Relaxed structures from a DFT study of Zn on Ga's site in Ga2O3 (C2/m); on the Ga site with 4 O at a mean 1.84 Å

They can include metastable forms, forms that only their symmetry keeps from distorting, and reference structures, such as a clean host or a free molecule. Many lattices were held, and may come from another functional. Learned potentials proposed many of the starting structures, and made any amorphous part.

A supercell with the defect (67 Ga, 102 O and 1 Zn atoms, charge +1, net moment 2 μB), relaxed in HSE06:
170
Lattice="-3.3507 -4.5598 -11.2842 -1.3888 -12.1593 5.641 -10.8679 6.0797 -5.6454" pbc="T T T"
Ga -13.516 1.52 -15.268
O -13.059 -4.564 -13.504
O -13.051 -1.524 -13.494
O -13.052 1.525 -13.495
Ga -10.178 -3.047 -12.952
Ga -10.172 -0.02 -12.958
O -9.184 -1.532 -12.661
O -9.19 -4.561 -12.64
Ga -13.406 -6.084 -12.353
Ga -13.394 -3.048 -12.337
Ga -13.381 -0.002 -12.335
O -11.52 -6.093 -11.693
O -11.505 -0.002 -11.652
O -5.39 -4.562 -11.636
O -11.507 -3.049 -11.642
O -13.579 -7.613 -10.947
O -7.449 -6.08 -10.907
O -13.572 -4.556 -10.939
O -7.441 -3.043 -10.917
O -13.551 -1.527 -10.918
Ga -11.679 -10.637 -10.251
Ga -11.689 -7.588 -10.265
Ga -11.687 -4.573 -10.26
Ga -5.554 -6.08 -10.231
Ga -5.552 -3.042 -10.231
Ga -11.671 -1.522 -10.24
Ga -11.678 1.52 -10.237
O -9.785 -7.606 -9.864
O -3.638 -6.077 -9.915
O -9.783 -4.561 -9.862
O -9.765 -1.523 -9.912
O -9.761 1.519 -9.93
Ga -8.78 -9.122 -9.627
Ga -8.795 -6.084 -9.622
Ga -8.781 -3.043 -9.628
Ga -8.777 -0.004 -9.63
O -12.034 -6.082 -9.164
O -12.034 -12.151 -9.088
O -12.011 -9.107 -9.078
O -5.898 -7.597 -9.07
O -5.901 -4.564 -9.069
O -12.005 -3.055 -9.068
O -5.901 -1.523 -9.081
O -12.015 0.002 -9.081
O -11.976 3.061 -9.09
O -8.319 -12.161 -7.853
O -8.328 0.003 -7.855
O -8.355 -9.107 -7.841
O -8.402 -6.083 -7.824
O -8.359 -3.057 -7.84
Ga -5.436 -13.678 -7.302
Ga -5.427 -10.641 -7.303
Ga -11.622 -9.187 -7.307
Ga -5.392 -7.602 -7.311
Zn -11.744 -6.081 -7.336
Ga -5.401 -4.565 -7.31
Ga -11.627 -2.976 -7.297
Ga -5.441 -1.519 -7.308
Ga -11.567 0.019 -7.304
Ga -11.568 3.048 -7.303
O -4.446 -12.162 -7.022
O -10.577 -10.656 -7.019
O -4.431 -9.127 -7.018
O -4.419 -6.081 -7.015
O -4.448 -3.035 -7.017
O -10.583 -1.506 -7.012
O -10.577 1.531 -7.019
O -10.57 4.562 -7.035
O -10.593 -7.649 -6.836
O -10.598 -4.514 -6.827
Ga -8.662 -13.682 -6.691
Ga -8.657 -10.649 -6.69
Ga -8.567 -7.608 -6.655
Ga -8.575 -4.556 -6.657
Ga -2.552 -3.039 -6.688
Ga -8.665 -1.512 -6.693
Ga -8.67 1.526 -6.701
O -6.775 -13.682 -6.008
O -6.767 -10.64 -6.01
O -12.926 -9.124 -6.011
O -6.727 -7.599 -6.006
O -6.734 -4.567 -6.004
O -6.778 -1.521 -6.013
O -6.789 1.529 -6.015
O -13.012 -6.078 -5.929
O -8.826 -12.159 -5.285
O -8.792 -9.122 -5.28
O -8.774 -6.082 -5.282
O -2.693 -4.561 -5.274
O -8.799 -3.04 -5.28
O -2.742 -1.542 -5.265
O -8.835 -0.001 -5.288
O -8.834 3.045 -5.292
Ga -6.934 -12.165 -4.597
Ga -6.908 -9.135 -4.583
Ga -13.119 -7.581 -4.617
Ga -6.894 -6.082 -4.57
Ga -6.923 -3.033 -4.586
Ga -6.954 0.004 -4.602
Ga -6.957 3.044 -4.599
O -11.1 -7.605 -4.507
O -11.104 -4.554 -4.511
O -5.027 -15.202 -4.275
O -5.024 -12.163 -4.27
O -5.01 -9.125 -4.265
O -5.001 -6.084 -4.262
O -5.03 -3.049 -4.256
O -11.158 -1.515 -4.29
O -5.051 0.002 -4.261
O -11.16 1.527 -4.275
Ga -4.035 -13.682 -3.982
Ga -4.025 -10.65 -3.977
Ga -10.145 -9.138 -4.007
Ga -4.018 -7.608 -3.975
Ga -10.139 -6.079 -4.036
Ga -4.023 -4.559 -3.973
Ga -10.155 -3.018 -4.011
Ga -4.068 -1.517 -3.966
Ga -10.174 0.008 -3.989
Ga -10.166 3.043 -3.982
O -7.281 -10.646 -3.438
O -7.269 -7.603 -3.441
O -7.272 -4.561 -3.435
O -7.28 -1.519 -3.443
O -7.292 1.522 -3.44
O -9.767 -6.077 -2.257
O -3.588 -13.678 -2.203
O -3.591 -10.64 -2.196
O -9.734 -9.102 -2.233
O -3.574 -7.603 -2.198
O -3.569 -4.554 -2.199
O -9.738 -3.06 -2.24
O -3.586 -1.516 -2.198
O -3.584 1.518 -2.204
Ga -6.834 -10.638 -1.663
Ga -6.824 -7.593 -1.664
Ga -6.815 -4.557 -1.661
Ga -6.816 -1.521 -1.676
O -5.851 -12.158 -1.368
O -5.851 -9.117 -1.374
O -5.831 -6.078 -1.374
O -11.962 -4.558 -1.399
O -5.834 -3.039 -1.355
Ga -10.058 -7.595 -1.055
Ga -10.062 -4.559 -1.055
Ga -3.956 -12.16 -1.041
Ga -3.953 -9.118 -1.043
Ga -3.92 -6.079 -1.046
Ga -3.923 -3.037 -1.041
Ga -3.928 0.002 -1.04
O -2.067 -9.114 -0.36
O -8.177 -7.584 -0.384
O -2.037 -6.076 -0.36
O -8.17 -4.564 -0.377
O -2.037 -3.032 -0.36
O -10.22 -6.073 0.346
O -4.139 -10.612 0.378
O -4.096 -7.594 0.37
O -4.09 -4.555 0.368
Ga -2.26 -10.654 1.03
Ga -2.21 -7.596 1.053
Ga -2.202 -4.558 1.051
O -6.443 -9.106 1.375
O -6.423 -6.076 1.37
Ga -5.469 -10.63 1.673
Ga -5.439 -7.597 1.66
O -2.483 -12.159 2.226
O -2.5 -9.138 2.197
O -2.545 -6.078 2.209
Ga -2.085 -12.157 4.007
